Relaxed structures from a DFT study of one Cu atom on free-standing graphene with a 21.8° tilt boundary of pentagons and heptagons

They can include metastable forms and reference structures, such as a clean host or a free molecule. Learned potentials proposed many of the starting structures, and made any amorphous part.

A slab (C96Cu, net moment 1 μB), relaxed in r2SCAN+rVV10:
97
Lattice="13.051 0 0 0 19.346 0 0 0 14" pbc="T T F"
C 2.816 7.304 5.749
C 9.341 7.304 5.741
C 6.518 7.969 5.747
C 13.043 7.969 5.75
C 11.649 8.294 5.749
C 2.332 8.575 5.705
C 8.857 8.576 5.701
C 0.977 8.962 5.717
C 7.503 8.963 5.714
C 3.183 9.68 5.705
C 4.57 9.68 5.736
C 9.709 9.681 5.706
C 11.095 9.68 5.738
C 0.978 10.398 5.728
C 7.504 10.4 5.73
C 2.332 10.785 5.722
C 8.857 10.787 5.728
C 8.857 4.943 5.839
C 6.074 5.52 5.823
C 12.599 5.52 5.826
C 4.69 5.813 5.816
C 11.214 5.812 5.809
C 1.859 6.269 5.793
C 8.385 6.268 5.781
C 0.465 6.596 5.785
C 6.991 6.596 5.778
C 4.231 7.161 5.768
C 10.756 7.161 5.762
C 5.124 8.295 5.751
C 5.125 11.065 5.772
C 11.65 11.066 5.778
C 6.518 11.391 5.778
C 13.043 11.391 5.779
C 2.818 12.055 5.782
C 9.343 12.056 5.795
C 4.231 12.199 5.802
C 10.757 12.201 5.816
C 0.466 12.763 5.83
C 6.992 12.765 5.832
C 1.861 13.09 5.835
C 5.619 3.091 5.934
C 4.226 3.418 5.929
C 10.75 3.416 5.934
C 1.396 3.874 5.91
C 7.921 3.872 5.889
C 0.012 4.167 5.89
C 6.537 4.165 5.878
C 3.754 4.743 5.863
C 10.278 4.742 5.853
C 2.332 4.944 5.856
C 8.386 13.092 5.85
C 4.691 13.546 5.858
C 11.217 13.547 5.884
C 6.074 13.84 5.877
C 12.6 13.838 5.891
C 2.334 14.413 5.897
C 8.857 14.417 5.929
C 3.755 14.616 5.902
C 6.538 15.194 5.938
C 5.106 0.727 6.045
C 0.962 1.394 6.035
C 7.487 1.39 6.005
C 6.092 1.717 5.991
C 12.62 1.726 6.047
C 3.269 2.384 5.993
C 9.793 2.383 6.003
C 1.855 2.527 5.981
C 8.38 2.524 5.963
C 12.145 3.092 5.955
C 10.28 14.62 5.951
C 0.014 15.191 5.956
C 1.398 15.484 5.95
C 7.921 15.487 5.97
C 4.227 15.941 5.96
C 5.62 16.27 5.977
C 12.149 16.266 6.044
C 1.858 16.83 5.995
C 3.27 16.976 6.006
C 6.091 17.642 6.023
C 0.963 17.963 6.043
C 1.516 0.009 6.066
C 2.901 0.008 6.077
C 8.037 0.006 6.084
C 3.754 1.113 6.057
C 10.277 1.113 6.126
C 10.751 15.941 6.052
C 8.379 16.835 6.052
C 9.79 16.976 6.134
C 12.634 17.629 6.114
C 7.486 17.971 6.055
C 3.754 18.247 6.061
C 5.106 18.633 6.051
C 9.425 0.008 6.179
C 11.632 0.742 6.171
C 10.265 18.246 6.269
C 11.643 18.637 6.311
Cu 11.684 18.712 8.299

A slab (C96Cu, net moment 1 μB), relaxed in r2SCAN+rVV10:
97
Lattice="13.051 0 0 0 19.346 0 0 0 14" pbc="T T F"
C 2.32 8.568 5.746
C 8.846 8.568 5.745
C 3.172 9.673 5.74
C 9.697 9.673 5.741
C 1.85 6.263 5.84
C 8.375 6.261 5.843
C 0.455 6.59 5.835
C 6.981 6.589 5.832
C 4.22 7.155 5.812
C 10.745 7.154 5.818
C 2.806 7.298 5.793
C 9.331 7.297 5.797
C 6.507 7.962 5.791
C 13.032 7.963 5.795
C 5.113 8.288 5.791
C 11.638 8.288 5.795
C 0.967 8.955 5.756
C 7.493 8.954 5.754
C 4.559 9.673 5.77
C 11.084 9.673 5.773
C 0.967 10.392 5.76
C 7.493 10.393 5.758
C 2.32 10.778 5.752
C 8.846 10.779 5.752
C 5.113 11.058 5.798
C 11.638 11.059 5.803
C 6.507 11.384 5.8
C 13.032 11.384 5.804
C 2.806 12.049 5.805
C 9.331 12.05 5.81
C 4.22 12.192 5.824
C 10.746 12.193 5.831
C 0.455 12.756 5.849
C 6.981 12.758 5.846
C 6.527 4.159 5.933
C 3.744 4.737 5.906
C 10.269 4.734 5.932
C 2.323 4.939 5.901
C 8.847 4.936 5.912
C 6.064 5.513 5.875
C 12.589 5.515 5.886
C 4.68 5.807 5.862
C 11.205 5.806 5.875
C 1.85 13.083 5.856
C 8.375 13.085 5.859
C 4.68 13.54 5.877
C 11.205 13.54 5.892
C 6.064 13.833 5.891
C 12.589 13.831 5.903
C 2.323 14.407 5.917
C 8.847 14.41 5.93
C 3.744 14.61 5.923
C 6.527 15.187 5.949
C 6.082 1.71 6.035
C 3.26 2.377 6.026
C 1.847 2.522 6.016
C 8.37 2.518 6.038
C 5.609 3.084 5.981
C 12.137 3.087 6.031
C 4.216 3.411 5.969
C 10.74 3.412 6.027
C 1.387 3.869 5.956
C 7.911 3.866 5.957
C 0.003 4.162 5.95
C 10.269 14.612 5.951
C 0.003 15.184 5.967
C 1.387 15.477 5.972
C 7.911 15.481 5.974
C 4.216 15.935 5.984
C 10.74 15.934 6.045
C 5.609 16.262 5.995
C 12.137 16.259 6.047
C 1.847 16.824 6.028
C 3.26 16.969 6.038
C 6.082 17.636 6.044
C 1.505 0.001 6.106
C 2.891 0 6.113
C 8.027 0 6.118
C 5.096 0.721 6.079
C 3.744 1.106 6.089
C 0.953 1.391 6.073
C 7.477 1.383 6.061
C 12.618 1.726 6.115
C 9.782 2.379 6.105
C 8.37 16.829 6.052
C 9.782 16.968 6.12
C 12.618 17.62 6.125
C 0.953 17.956 6.08
C 7.477 17.964 6.068
C 3.744 18.241 6.095
C 5.096 18.626 6.083
C 9.417 0.001 6.216
C 10.26 1.11 6.238
C 10.26 18.238 6.246
C 11.628 0.733 6.298
C 11.628 18.615 6.304
Cu 11.76 19.343 8.26
